Relaxed surfaces of LaAs2Ba2Br (P-3m1)

Miller indices refer to the conventional cell with roughly a = 4.6 Å, c = 11.7 Å. A slab's termination, or an adsorbate's site, needn't be the most stable one. Unless it was free, the lattice is the bulk crystal's, which may come from another functional.

A (0001) slab (4 As, 4 Ba, 2 Br and 2 La atoms), relaxed in r2SCAN:
12
Lattice="4.5955 0 0 0 7.9596 0 0 0 27.4072" pbc="T T F"
Br 0 0.056 8.155
Ba 2.298 6.736 10.13
Ba 0 2.558 10.254
As 0 5.297 11.942
As 2.298 1.336 12.024
La 2.298 4.022 13.668
La 0 7.917 13.739
As 0 2.644 15.383
As 2.298 6.643 15.465
Ba 2.298 1.422 17.153
Ba 0 5.204 17.277
Br 2.298 3.923 19.252

A (0001) slab (2 As, 2 Ba, 1 Br and 1 La atoms), relaxed in r2SCAN with the first 2 atoms held:
6
Lattice="4.5955 0 0 -2.2977 3.9798 0 0 0 25.1069" pbc="T T F"
La 0 0 11.403
As 0 2.653 13.125
Ba 0 2.653 7.905
As 2.298 1.327 9.51
Ba 2.298 1.327 15.21
Br 0 0 16.951

A (01-12) slab (10 As, 10 Ba, 5 Br and 5 La atoms), relaxed in r2SCAN:
30
Lattice="4.5955 0 0 0 14.0741 0 0 0 29.3425" pbc="T T F"
Ba 2.298 7.484 7.878
Br 0 4.782 8.047
As 0 9.612 8.096
Ba 2.298 2.001 8.263
La 2.298 11.814 8.381
As 0 13.857 8.351
Br 2.298 6.994 11.28
Ba 0 9.622 11.267
As 2.298 11.854 11.384
La 0 14.06 11.443
As 2.298 2.132 11.485
Ba 0 4.347 11.507
As 0 0.082 14.615
Ba 2.298 11.947 14.553
La 2.298 2.251 14.671
As 0 4.42 14.728
Br 0 9.288 14.671
Ba 2.298 6.629 14.79
Ba 0 0.155 17.835
As 2.298 2.37 17.857
La 0 4.516 17.899
As 2.298 6.722 17.959
Ba 0 8.954 18.075
Br 2.298 11.582 18.063
As 0 4.718 20.992
La 2.298 6.762 20.962
Ba 2.298 2.5 21.079
As 0 8.964 21.246
Br 0 13.794 21.296
Ba 2.298 11.092 21.464

A (01-13) slab (20 As, 20 Ba, 10 Br and 10 La atoms), relaxed in r2SCAN:
60
Lattice="9.1909 0 0 -2.2977 16.6516 0 0 0 29.6708" pbc="T T F"
Br 0 3.62 7.949
Ba 2.21 1.241 8.623
Ba 6.98 1.241 8.623
As 2.298 15.814 9.146
As 6.892 15.756 9.191
La 0.015 13.803 9.613
La 4.579 13.804 9.612
As 2.294 11.62 9.772
As 6.897 11.621 9.76
Ba -0.003 9.485 9.891
Ba 4.598 9.498 9.914
Br 2.33 6.941 10.592
Br 6.861 6.941 10.593
Ba 0 4.315 11.23
Ba 4.595 4.337 11.383
As 2.307 2.125 11.726
As 6.883 2.125 11.727
La 4.595 0.013 12.136
La 6.893 16.645 12.162
As 0.002 14.476 12.542
As 4.593 14.476 12.54
Ba 2.297 12.268 12.879
Ba 6.893 12.269 12.866
Br -0.001 9.698 13.318
Br 4.596 9.702 13.334
Ba 2.283 7.161 14.033
Ba 6.908 7.161 14.034
As 0 4.975 14.442
As 4.595 4.986 14.46
La 2.298 2.854 14.835
La 6.893 2.854 14.835
As 0 0.722 15.21
As 4.595 0.732 15.228
Ba 0.014 15.198 15.638
Ba 4.581 15.197 15.637
Br 6.893 12.656 16.337
Br 2.298 12.661 16.353
Ba 0.001 10.091 16.792
Ba 4.595 10.09 16.804
As 2.296 7.882 17.129
As 6.896 7.883 17.13
La 0 5.694 17.534
La 4.596 5.713 17.509
As 2.288 3.582 17.944
As 6.903 3.582 17.944
Ba 0 1.37 18.288
Ba 4.595 1.392 18.441
Br -0.033 15.418 19.079
Br 4.627 15.418 19.077
Ba 2.301 12.874 19.779
Ba 6.89 12.861 19.756
As 0.004 10.739 19.899
As 4.591 10.737 19.911
La 2.282 8.556 20.058
La 6.91 8.555 20.058
As 0 6.545 20.525
As 4.596 6.603 20.48
Ba 2.386 4.467 21.047
Ba 6.806 4.466 21.047
Br 4.595 2.088 21.722

A (01-11) slab (16 As, 16 Ba, 8 Br and 8 La atoms), relaxed in r2SCAN:
48
Lattice="9.1909 0 0 -2.2977 12.2705 0 0 0 30.8586" pbc="T T F"
Br 0.002 5.87 7.984
Ba 2.2 8.268 8.388
Ba 6.992 8.265 8.389
As 4.598 10.134 9.174
As -0.002 10.241 9.204
La 2.31 12.205 10.083
La 6.882 12.21 10.078
As 2.306 1.875 10.572
As 6.886 1.878 10.575
Ba 0.002 4.074 10.87
Ba 4.594 4.02 11.056
Br 2.331 6.736 11.486
Br 6.861 6.735 11.487
Ba 4.595 9.285 12.235
Ba 0.001 9.3 12.264
As 2.298 11.412 12.977
As 6.893 11.412 12.972
La 2.286 1.275 13.596
La 6.905 1.27 13.611
As 4.597 3.346 14.18
As -0.002 3.358 14.152
Ba 2.29 5.469 14.789
Ba 6.901 5.472 14.786
Br -0.001 8.071 15.427
Br 4.596 8.072 15.431
Ba 2.306 10.674 16.07
Ba 6.885 10.671 16.072
As 2.296 0.526 16.679
As 6.895 0.514 16.707
La -0.011 2.602 17.247
La 4.607 2.597 17.263
As 2.297 4.731 17.882
As 6.894 4.731 17.886
Ba 4.594 6.843 18.595
Ba 0.001 6.857 18.623
Br 2.264 9.407 19.373
Br 6.925 9.408 19.371
Ba 0.001 12.123 19.802
Ba 4.593 12.069 19.989
As 0.007 1.995 20.283
As 4.587 1.997 20.287
La 2.286 3.938 20.776
La 6.905 3.933 20.781
As 4.597 5.902 21.655
As -0.002 6.009 21.685
Ba 2.396 7.875 22.47
Ba 6.794 7.878 22.47
Br 4.593 10.273 22.874
